Relaxed surfaces of SnTeLi2O6 (Pnn2)

Miller indices refer to the conventional cell with roughly a = 5.2 Å, b = 4.9 Å, c = 8.5 Å. A slab's termination, or an adsorbate's site, needn't be the most stable one. Unless it was free, the lattice is the bulk crystal's, which may come from another functional.

A (100) slab (12 Li, 36 O, 6 Sn and 6 Te atoms), relaxed in r2SCAN+rVV10 with the first 26 atoms held:
60
Lattice="4.878 0 0 0 8.5239 0 0 0 30.5044" pbc="T T F"
O 3.86 0.054 12.194
O 3.736 2.792 12.198
O 3.463 5.693 12.335
O 1.024 1.431 12.975
O 1.421 4.316 13.115
O 1.297 7.054 13.111
Li 2.439 2.341 13.954
Li 0 3.32 13.954
Te 2.439 5.753 13.954
Sn 0 8.39 13.954
O 3.457 4.316 14.792
O 3.581 7.054 14.796
O 3.854 1.431 14.932
O 1.415 5.693 15.572
O 1.018 0.054 15.713
O 1.142 2.792 15.709
Te 0 1.491 16.551
Sn 2.439 4.128 16.551
Li 0 6.603 16.551
Li 2.439 7.582 16.551
O 3.86 0.054 17.389
O 3.736 2.792 17.393
O 3.463 5.693 17.529
O 1.024 1.431 18.17
O 1.421 4.316 18.31
O 1.297 7.054 18.306
O 4.011 6.493 7.67
O 1.727 4.511 7.818
O 1.639 7.474 8.129
Li 2.708 2.798 8.727
Te 2.56 5.88 8.737
Sn 4.79 7.955 8.948
Li 0.406 4.169 9.192
O 3.994 1.306 9.52
O 3.524 4.317 9.636
O 3.506 6.967 10.089
O 1.323 5.59 10.285
O 1.178 2.786 10.49
O 1.038 0.018 10.593
Te 0.021 1.471 11.315
Sn 2.455 4.161 11.352
Li 0.039 6.525 11.483
Li 2.424 7.635 11.491
Li 2.478 2.263 19.022
Li 4.863 3.373 19.014
Te 2.46 5.733 19.189
Sn 0.016 8.422 19.152
O 3.477 4.28 19.912
O 3.617 7.048 20.014
O 3.762 1.328 20.219
O 1.067 2.705 20.415
O 1.085 0.055 20.869
O 1.555 5.568 20.985
Li 2.845 8.431 21.312
Sn 2.351 3.693 21.556
Te 0.121 1.618 21.767
Li 0.269 7.06 21.778
O 4.078 3.212 22.375
O 4.166 0.249 22.687
O 1.572 2.231 22.834
